Relaxed structures from a DFT study of a free-standing (110) film of 8 cation layers cut from cubic (fluorite, Fm-3m) CeO2; with 1 H2O taken up on each face per 42 Å² cell

They can include metastable forms, forms that only their symmetry keeps from distorting, and reference structures, such as a clean host or a free molecule. Many lattices were held, and may come from another functional. Learned potentials proposed many of the starting structures, and made any amorphous part.

A film (16 Ce, 4 H and 34 O atoms), relaxed in r2SCAN+rVV10:
54
Lattice="5.4268 0 0 0 7.6747 0 0 0 33.2" pbc="T T F"
H 4.683 0.43 6.98
O 5.135 0.034 7.729
H 2.208 5.72 9.053
O 1.423 5.7 9.619
Ce 5.338 0.049 9.839
O 1.193 1.958 9.935
O 4.026 1.97 9.894
Ce 5.335 3.746 10.017
O 4.167 5.662 9.978
Ce 2.655 1.89 11.704
O 1.309 7.586 11.719
O 4.011 0.01 11.767
O 4.021 3.785 11.839
O 1.291 3.901 11.762
Ce 2.733 5.751 11.771
O 1.337 1.897 13.649
O 4.06 1.89 13.718
Ce 5.411 3.817 13.731
O 1.364 5.749 13.716
O 4.074 5.748 13.682
Ce 5.411 7.664 13.684
O 1.344 0 15.613
Ce 2.708 1.897 15.6
O 1.343 3.806 15.608
O 4.056 3.831 15.621
Ce 2.7 5.745 15.606
O 4.059 7.647 15.609
O 1.352 1.918 17.54
O 4.064 1.891 17.521
O 1.349 5.727 17.524
O 4.063 5.749 17.535
Ce 5.42 7.667 17.53
Ce 5.412 3.811 17.551
O 4.059 3.804 19.425
Ce 2.708 5.738 19.414
O 1.328 7.663 19.427
Ce 2.707 1.906 19.457
O 1.354 3.82 19.496
O 4.044 7.671 19.461
O 4.097 5.703 21.304
O 1.381 1.83 21.424
O 4.106 1.929 21.378
Ce 0.036 3.807 21.442
O 1.4 5.82 21.382
Ce 5.385 7.67 21.372
Ce 2.781 5.665 23.127
O 1.496 3.876 23.21
O 3.948 7.583 23.167
Ce 2.778 1.967 23.306
O 4.089 3.888 23.252
O 1.265 7.616 23.522
H 0.487 7.641 24.097
O 2.923 1.943 25.42
H 3.227 2.377 26.22

A film (16 Ce, 4 H and 34 O atoms), relaxed in r2SCAN+rVV10:
54
Lattice="5.4268 0 0 0 7.6747 0 0 0 33.2" pbc="T T F"
H 0.64 4.303 6.987
O 0.284 3.888 7.775
H 3.252 1.909 9.097
O 4.032 1.886 9.669
Ce 0.118 3.912 9.887
O 1.43 5.834 9.941
O 1.288 1.851 10.027
O 4.263 5.82 9.983
Ce 0.122 7.61 10.066
O 4.167 0.089 11.812
Ce 2.725 1.94 11.821
O 4.149 3.773 11.768
O 1.447 3.874 11.816
Ce 2.802 5.752 11.751
O 1.437 7.647 11.888
O 1.384 1.936 13.731
Ce 0.047 3.849 13.736
O 4.121 5.759 13.697
Ce 0.047 0.007 13.779
O 4.094 1.936 13.767
O 1.398 5.753 13.769
Ce 2.751 5.755 15.643
O 1.403 0.02 15.671
Ce 2.759 1.936 15.664
O 1.399 3.833 15.662
O 4.115 3.862 15.663
O 4.116 7.667 15.657
Ce 0.046 0.013 17.587
O 1.404 1.942 17.595
O 4.116 1.917 17.571
Ce 0.039 3.84 17.594
O 1.401 5.751 17.574
O 4.115 5.772 17.584
O 1.38 0.011 19.479
O 4.098 0.022 19.512
Ce 2.76 1.932 19.51
O 1.408 3.846 19.544
O 4.112 3.827 19.476
Ce 2.762 5.76 19.463
Ce 0.012 0.019 21.423
O 4.161 1.952 21.43
O 4.151 5.728 21.352
O 1.454 5.844 21.434
O 1.436 1.854 21.473
Ce 0.09 3.833 21.49
Ce 2.836 5.689 23.177
O 4.005 7.603 23.216
O 1.551 3.899 23.259
O 4.145 3.915 23.298
Ce 2.835 1.992 23.356
O 1.321 7.645 23.576
H 0.535 7.664 24.14
O 3.041 1.979 25.465
H 3.503 2.363 26.213

A film (16 Ce, 4 H and 34 O atoms), relaxed in r2SCAN+rVV10:
54
Lattice="5.4268 0 0 0 7.6747 0 0 0 33.2" pbc="T T F"
H 4.632 3.382 7.022
O 5.115 3.777 7.75
H 2.223 5.775 9.071
O 1.436 5.792 9.634
O 4.038 1.847 9.913
Ce 5.349 3.771 9.857
Ce 5.348 0.074 10.034
O 1.205 1.865 9.952
O 4.179 5.835 9.997
Ce 2.667 1.93 11.722
O 1.321 3.91 11.741
O 4.023 3.81 11.781
Ce 2.745 5.743 11.789
O 1.303 7.593 11.778
O 4.033 0.036 11.861
Ce 5.422 0.003 13.748
O 1.35 1.918 13.668
O 4.073 1.936 13.738
Ce 5.424 3.831 13.705
O 4.086 5.741 13.7
O 1.376 5.753 13.736
O 1.355 0.015 15.639
Ce 2.719 1.927 15.619
O 1.352 3.82 15.621
O 4.067 3.849 15.642
Ce 2.711 5.746 15.626
O 4.068 7.664 15.627
O 4.075 1.906 17.539
O 1.361 5.74 17.543
Ce 0.004 0.009 17.556
O 1.364 1.935 17.562
Ce 5.423 3.828 17.563
O 4.074 5.766 17.555
O 1.34 0.002 19.446
O 4.069 3.819 19.443
Ce 2.72 5.752 19.434
O 4.057 0.014 19.481
Ce 2.719 1.924 19.477
O 1.366 3.837 19.515
O 4.11 5.718 21.321
Ce 5.397 0.012 21.392
O 1.395 1.845 21.441
O 4.12 1.946 21.399
O 1.413 5.836 21.404
Ce 0.049 3.824 21.459
Ce 2.795 5.681 23.147
O 1.511 3.891 23.231
O 3.962 7.596 23.183
Ce 2.793 1.984 23.325
O 4.105 3.907 23.269
O 1.28 7.636 23.547
H 0.496 7.655 24.114
O 3.006 1.974 25.434
H 3.454 2.381 26.178
